Relaxed surfaces of Ti7TaN8 (Fm-3m)

Miller indices refer to the conventional cell with roughly a = 8.6 Å. A slab's termination, or an adsorbate's site, needn't be the most stable one. Unless it was free, the lattice is the bulk crystal's, which may come from another functional.

A (100) slab (16 N, 2 Ta and 14 Ti atoms), relaxed in r2SCAN with the first 16 atoms held:
32
Lattice="6.0195 0 0 0 6.0195 0 0 0 21.2992" pbc="T T F"
N 0 0 6.141
N 3.01 0 6.179
N 0 3.01 6.179
N 3.01 3.01 6.186
Ti 1.507 1.507 6.327
Ti 4.513 1.507 6.327
Ti 1.507 4.513 6.327
Ti 4.513 4.513 6.327
Ta 0 0 8.343
Ti 3.01 0 8.343
N 1.515 1.515 8.343
N 4.504 1.515 8.343
Ti 0 3.01 8.343
Ti 3.01 3.01 8.343
N 1.515 4.504 8.343
N 4.504 4.504 8.343
N 0 0 10.5
N 3.01 0 10.48
Ti 1.501 1.501 10.471
Ti 4.518 1.501 10.471
N 0 3.01 10.48
N 3.01 3.01 10.474
Ti 1.501 4.518 10.471
Ti 4.518 4.518 10.471
Ti 0 0 12.491
Ti 3.01 0 12.477
Ti 0 3.01 12.477
Ta 3.01 3.01 12.486
N 1.504 1.504 12.67
N 4.516 1.504 12.67
N 1.504 4.516 12.67
N 4.516 4.516 12.67

A (100) slab (16 N, 2 Ta and 14 Ti atoms), relaxed in r2SCAN with the first 16 atoms held:
32
Lattice="6.0195 0 0 0 6.0195 0 0 0 21.2992" pbc="T T F"
N 1.503 1.503 6.134
N 4.516 1.503 6.134
N 1.503 4.516 6.134
N 4.516 4.516 6.134
Ti 0 0 6.318
Ti 3.01 0 6.329
Ti 0 3.01 6.329
Ta 3.01 3.01 6.322
N 0 0 8.314
N 3.01 0 8.328
Ti 1.505 1.505 8.328
Ti 4.515 1.505 8.328
N 0 3.01 8.328
N 3.01 3.01 8.343
Ti 1.505 4.515 8.328
Ti 4.515 4.515 8.328
Ti 3.01 0 10.442
Ti 0 3.01 10.442
Ta 0 0 10.492
N 1.52 1.52 10.466
N 4.5 1.52 10.466
Ti 3.01 3.01 10.455
N 1.52 4.5 10.466
N 4.5 4.5 10.466
Ti 1.503 1.503 12.478
Ti 4.517 1.503 12.478
Ti 1.503 4.517 12.478
Ti 4.517 4.517 12.478
N 3.01 0 12.619
N 0 3.01 12.619
N 3.01 3.01 12.613
N 0 0 12.687

A (100) slab with CO added as an adsorbate (1 C, 16 N, 1 O, 2 Ta and 14 Ti atoms), relaxed in r2SCAN with the first 16 atoms held:
34
Lattice="6.0195 0 0 0 6.0195 0 0 0 21.2992" pbc="T T F"
N 0 0 6.141
N 3.01 0 6.179
N 0 3.01 6.179
N 3.01 3.01 6.186
Ti 1.507 1.507 6.327
Ti 4.513 1.507 6.327
Ti 1.507 4.513 6.327
Ti 4.513 4.513 6.327
Ta 0 0 8.343
Ti 3.01 0 8.343
N 1.515 1.515 8.343
N 4.504 1.515 8.343
Ti 0 3.01 8.343
Ti 3.01 3.01 8.343
N 1.515 4.504 8.343
N 4.504 4.504 8.343
N 3.01 3.01 10.447
N 0 0 10.5
N 3.01 0 10.5
Ti 1.538 1.538 10.5
Ti 4.481 1.538 10.501
N 0 3.01 10.5
Ti 1.538 4.482 10.5
Ti 4.481 4.481 10.501
Ti 0.001 0 12.478
Ti 3.01 0.001 12.496
Ti -0.001 3.01 12.496
N 1.474 1.474 12.637
N 4.547 1.473 12.636
N 1.474 4.546 12.638
N 4.547 4.547 12.637
Ta 3.01 3.01 12.665
C 3.027 3.011 14.781
O 3.047 3.013 15.932

A (100) slab with CO added as an adsorbate (1 C, 16 N, 1 O, 2 Ta and 14 Ti atoms), relaxed in r2SCAN with the first 16 atoms held:
34
Lattice="6.0195 0 0 0 6.0195 0 0 0 21.2992" pbc="T T F"
N 1.503 1.503 6.134
N 4.516 1.503 6.134
N 1.503 4.516 6.134
N 4.516 4.516 6.134
Ti 0 0 6.318
Ti 3.01 0 6.329
Ti 0 3.01 6.329
Ta 3.01 3.01 6.322
N 0 0 8.314
N 3.01 0 8.328
Ti 1.505 1.505 8.328
Ti 4.515 1.505 8.328
N 0 3.01 8.328
N 3.01 3.01 8.343
Ti 1.505 4.515 8.328
Ti 4.515 4.515 8.328
N 1.514 1.514 10.478
N 4.503 1.521 10.481
Ti 3.038 3.038 10.493
Ti 5.995 3.039 10.467
N 1.521 4.503 10.481
N 4.498 4.498 10.451
Ti 3.039 5.995 10.467
Ta 5.996 5.996 10.499
Ti 1.513 1.513 12.48
Ti 4.512 1.514 12.495
Ti 1.514 4.512 12.495
N 2.993 0.025 12.61
N 0.025 2.993 12.61
N 2.99 2.99 12.61
Ti 4.52 4.52 12.618
N 0.031 0.031 12.659
C 4.514 4.514 14.744
O 4.516 4.516 15.887
